Relaxed surfaces of HfMgCdS4 (Imma)

Miller indices refer to the conventional cell with roughly a = 7.5 Å, b = 7.5 Å, c = 10.7 Å. A slab's termination, or an adsorbate's site, needn't be the most stable one. Unless it was free, the lattice is the bulk crystal's, which may come from another functional.

A (211) slab (8 Cd, 8 Hf, 8 Mg and 32 S atoms), relaxed in r2SCAN+rVV10 with the first 22 atoms held:
56
Lattice="7.5873 0 0 3.6313 12.5867 0 0 0 27.8532" pbc="T T F"
Mg 7.524 3.438 11.638
Mg 5.546 9.731 11.638
Hf 9.34 9.731 11.638
Cd 3.883 1.036 11.985
S 3.584 11.399 12.309
S 5.696 5.148 12.542
S 7.457 11.199 12.458
S 1.582 5.142 12.569
Hf 7.461 6.875 13.241
S 5.752 8.608 13.913
S 9.225 8.603 13.94
S 7.465 2.552 14.023
S 3.751 2.352 14.173
Cd 7.407 0.128 14.497
Mg 1.788 4.02 14.844
Hf 5.582 4.02 14.844
Mg 7.398 10.313 14.844
Cd 3.757 7.912 15.192
S 7.414 5.687 15.516
S 3.699 5.488 15.665
S 5.57 12.023 15.748
S 9.043 12.018 15.775
S 9.737 7.831 7.084
S 3.728 1.601 7.363
S 7.664 1.226 7.824
Cd 7.19 12.028 8.438
Mg 3.379 9.13 8.546
Mg 5.575 2.862 8.592
Hf 1.919 2.74 8.693
Cd 8.567 6.689 8.79
S 7.625 4.379 9.105
S 3.658 4.45 9.059
S 5.253 10.745 9.24
S 9.308 10.929 9.348
Hf 11.143 12.562 9.921
S 1.727 1.622 10.844
S 5.884 1.731 10.761
S 3.623 8.234 10.848
S 7.562 8.02 10.936
Cd 3.59 5.724 11.2
Hf 3.651 1.115 16.508
S 5.436 2.897 17.157
S 2.006 2.959 17.206
S 3.658 9.322 17.259
S 7.391 9.417 17.314
Cd 7.553 1.739 17.837
Cd 7.695 6.97 17.789
Mg 3.662 4.734 18
Mg 9.211 11.025 17.98
Hf 5.508 10.936 18.281
S 3.626 0.035 18.763
S 5.637 6.01 18.935
Hf 4.117 7.812 19.109
S 11.084 12.249 19.054
S 2.135 6.415 19.228
S 5.202 9.556 20.318

A (101) slab (8 Cd, 8 Hf, 8 Mg and 32 S atoms), relaxed in r2SCAN+rVV10:
56
Lattice="7.5873 0 0 -0.072 13.0999 0 0 0 27.3237" pbc="T T F"
Mg 3.839 12.944 8.032
S 0.101 4.634 8.886
S 1.738 7.511 8.958
S 5.958 7.512 8.968
S 2.128 0.918 9.143
S 3.988 4.206 9.106
S 5.657 0.904 9.152
Cd 0.07 2.29 9.155
S 0.139 10.85 9.211
S 3.815 10.95 9.207
Cd 3.825 8.481 9.668
Hf 5.823 5.399 10.329
Mg 1.98 5.436 10.406
Hf 0.113 8.631 10.391
Hf 3.923 2.263 10.616
Hf 1.855 11.82 10.69
Mg 5.768 11.871 10.666
S 0.039 6.484 11.849
S 3.91 6.336 11.874
S 3.8 13.082 11.927
S 2.134 3.33 11.958
S 5.723 3.331 11.989
S 5.959 9.761 12.034
S 1.852 9.746 12.083
S 0.071 12.835 12.109
Cd 0.197 2.088 12.925
Cd 4.017 8.559 13.024
Mg 3.837 4.445 13.601
Mg -0.025 10.78 13.722
Cd 7.382 6.665 14.3
Cd 3.687 0.037 14.398
S 3.741 2.39 15.215
S 1.96 5.478 15.241
S 5.441 5.464 15.29
S 5.677 11.894 15.334
S 0.013 2.142 15.396
S 7.489 8.888 15.449
S 1.678 11.895 15.366
S 3.773 8.741 15.475
Hf 1.957 3.404 16.634
Mg 5.632 3.353 16.657
Hf 7.476 12.961 16.707
Hf 3.699 6.593 16.933
Mg 1.833 9.789 16.918
Hf 5.576 9.825 16.995
Cd -0.013 6.743 17.656
S -0.003 4.274 18.116
S 3.673 4.374 18.113
S 1.756 1.207 18.181
S 5.814 1.221 18.172
S 7.412 11.018 18.218
Cd 3.742 12.934 18.168
S 2.074 7.713 18.366
S 5.442 7.713 18.356
S 3.711 10.59 18.437
Mg 7.56 2.281 19.291

A (211) slab (8 Cd, 8 Hf, 8 Mg and 32 S atoms), relaxed in r2SCAN+rVV10 with the first 22 atoms held:
56
Lattice="7.5873 0 0 3.6313 12.5867 0 0 0 27.7428" pbc="T T F"
Mg 7.524 3.438 11.527
Mg 5.546 9.731 11.527
Hf 9.34 9.731 11.527
Cd 3.883 1.036 11.875
S 3.584 11.399 12.199
S 7.457 11.199 12.348
S 5.696 5.148 12.431
S 1.582 5.142 12.458
Hf 7.461 6.875 13.131
S 5.752 8.608 13.803
S 9.225 8.603 13.83
S 7.465 2.552 13.913
S 3.751 2.352 14.063
Cd 7.407 0.128 14.386
Mg 1.788 4.02 14.734
Hf 5.582 4.02 14.734
Mg 7.398 10.313 14.734
Cd 3.757 7.912 15.081
S 7.414 5.687 15.405
S 3.699 5.488 15.555
S 5.57 12.023 15.638
S 9.043 12.018 15.665
S 3.764 1.586 7.265
S 7.712 1.171 7.691
Cd 9.233 6.663 8.249
Mg 5.671 2.856 8.447
Cd 7.14 12.041 8.384
Hf 1.919 2.737 8.583
Mg 3.253 8.972 8.553
S 3.716 4.446 8.91
S 7.727 4.428 8.855
S 5.215 10.673 9.09
S 9.311 10.884 9.176
Hf 11.158 12.531 9.804
S 5.891 1.714 10.616
S 1.721 1.615 10.73
S 3.65 8.214 10.826
S 7.584 8.051 10.87
Cd 3.587 5.687 11.089
Hf 3.678 1.133 16.409
S 5.465 2.885 17.049
S 1.994 2.932 17.078
S 3.613 9.318 17.183
S 7.357 9.399 17.253
Cd 7.427 6.915 17.724
Cd 7.565 1.708 17.784
Mg 3.631 4.717 17.891
Mg 9.235 10.972 17.88
Hf 5.487 10.985 18.038
S 3.635 0.03 18.628
S 5.482 5.962 19.018
S 1.971 6.309 18.965
S 11.107 12.204 18.998
Hf 3.88 7.765 19.092
S 5.567 9.483 20.126
S 3.666 9.225 21.001

A (110) slab (8 Cd, 8 Hf, 8 Mg and 32 S atoms), relaxed in r2SCAN+rVV10 with the first 26 atoms held:
56
Lattice="7.5873 0 0 0.2527 15.1726 0 0 0 25.6401" pbc="T T F"
S 0.241 7.537 11.393
S 3.714 7.531 11.367
S 0.367 15.123 11.393
S 3.84 15.117 11.367
Mg 1.942 1.883 11.49
Hf 2.005 5.676 11.49
Mg 2.068 9.469 11.49
Hf 2.132 13.262 11.49
S 0.297 3.821 11.613
S 3.77 3.815 11.587
S 0.423 11.408 11.613
S 3.896 11.401 11.587
Cd 5.709 7.44 12.82
Cd 5.836 15.026 12.82
S 2.001 2.088 14.027
S 2.128 9.674 14.027
S 2.053 5.561 14.054
S 2.179 13.147 14.054
S 5.716 1.97 14.247
Mg 0.09 3.765 14.15
Hf 3.884 3.765 14.15
S 5.842 9.557 14.247
Mg 0.217 11.352 14.15
Hf 4.01 11.352 14.15
S 5.767 5.443 14.273
S 5.893 13.029 14.273
S 5.891 6.014 8.405
S 6.03 13.648 8.441
S 6.249 2.054 8.533
Cd 0.706 3.577 8.479
S 2.102 1.512 8.676
S 5.955 9.411 8.677
S 2.055 9.124 8.757
S 1.867 5.703 8.928
Mg 4.124 7.755 8.936
Mg 4.008 14.887 8.943
Hf 0.047 0 8.991
Hf 7.691 7.741 8.992
S 2.019 13.334 8.977
Cd 6.055 11.572 9.975
Cd 5.762 4.145 10.069
Cd 2.605 15.103 15.535
Cd 2.288 7.932 15.853
Hf 5.866 1.773 16.64
S 3.994 11.218 16.633
S 3.954 3.566 16.738
Mg 5.963 6.08 16.657
Hf 5.96 9.533 16.663
Mg 5.739 12.977 16.714
S 7.541 11.371 16.913
S 7.185 3.901 16.983
S 7.659 7.767 16.989
S 0.331 0.47 17.113
Cd 1.713 2.615 17.064
S 4.557 15.133 17.202
S 4.289 7.712 17.309

A (001) slab (4 Cd, 4 Hf, 4 Mg and 16 S atoms), relaxed in r2SCAN+rVV10 with the first 13 atoms held:
28
Lattice="7.4964 0 0 0 7.5513 0 0 0 24.3342" pbc="T T F"
S 0 0.175 10.066
S 0 3.601 10.066
Mg 1.874 1.888 10.252
Mg 5.622 1.888 10.252
S 3.748 0.175 10.438
S 3.748 3.601 10.438
Cd 0 5.663 11.425
S 2.01 1.888 12.91
S 5.486 1.888 12.91
Hf 3.748 0 12.957
Hf 3.748 3.776 12.957
S 2.01 5.663 13.004
S 5.486 5.663 13.004
S 1.645 5.663 7.335
S 5.851 5.663 7.335
S 1.695 1.888 7.449
S 5.801 1.888 7.449
Hf 0 0.056 7.687
Hf 0 3.72 7.687
Cd 3.748 5.663 8.845
Cd 0 1.888 14.718
S 3.748 4.157 15.535
Mg 1.579 5.663 15.526
Mg 5.918 5.663 15.526
S 3.748 7.17 15.535
Cd 3.748 1.888 15.995
S 0 3.916 16.072
S 0 7.411 16.072

A (001) slab (8 Cd, 8 Hf, 8 Mg and 32 S atoms), relaxed in r2SCAN+rVV10 with the first 16 atoms held:
56
Lattice="7.5513 0 0 0 14.9928 0 0 0 25.9132" pbc="T T F"
Cd 5.663 0 11.425
Cd 5.663 7.496 11.425
S 1.888 2.01 12.91
S 1.888 5.486 12.91
S 1.888 9.507 12.91
S 1.888 12.983 12.91
S 5.663 2.01 13.004
Hf 0 3.748 12.957
Hf 3.776 3.748 12.957
S 5.663 5.486 13.004
S 5.663 9.507 13.004
Hf 0 11.245 12.957
Hf 3.776 11.245 12.957
S 5.663 12.983 13.004
Cd 1.888 0 14.489
Cd 1.888 7.496 14.489
S 5.663 5.873 7.357
S 5.663 9.12 7.357
S 1.888 5.806 7.509
S 1.888 9.187 7.509
Hf 0.07 7.496 7.832
Hf 3.706 7.496 7.832
Cd 5.663 4.256 9.257
Cd 5.663 10.737 9.257
S 0.112 0 9.957
S 3.663 0 9.957
Mg 1.888 5.477 10.199
S 0.241 7.496 10.208
S 3.535 7.496 10.208
Mg 1.888 9.516 10.199
Mg 1.888 1.566 10.405
S 0.182 3.699 10.414
S 3.594 3.699 10.414
S 0.182 11.294 10.414
S 3.594 11.294 10.414
Mg 1.888 13.427 10.405
Mg 5.663 1.566 15.508
S 3.957 3.699 15.499
S 7.37 3.699 15.499
S 3.957 11.294 15.499
S 7.37 11.294 15.499
Mg 5.663 13.427 15.508
Mg 5.663 5.477 15.714
S 4.017 7.496 15.705
S 7.31 7.496 15.705
Mg 5.663 9.516 15.714
S 3.888 0 15.956
S 7.439 0 15.956
Cd 1.888 4.256 16.656
Cd 1.888 10.737 16.656
Hf 3.845 7.496 18.082
Hf 7.482 7.496 18.082
S 5.663 5.806 18.404
S 5.663 9.187 18.404
S 1.888 5.873 18.556
S 1.888 9.12 18.556
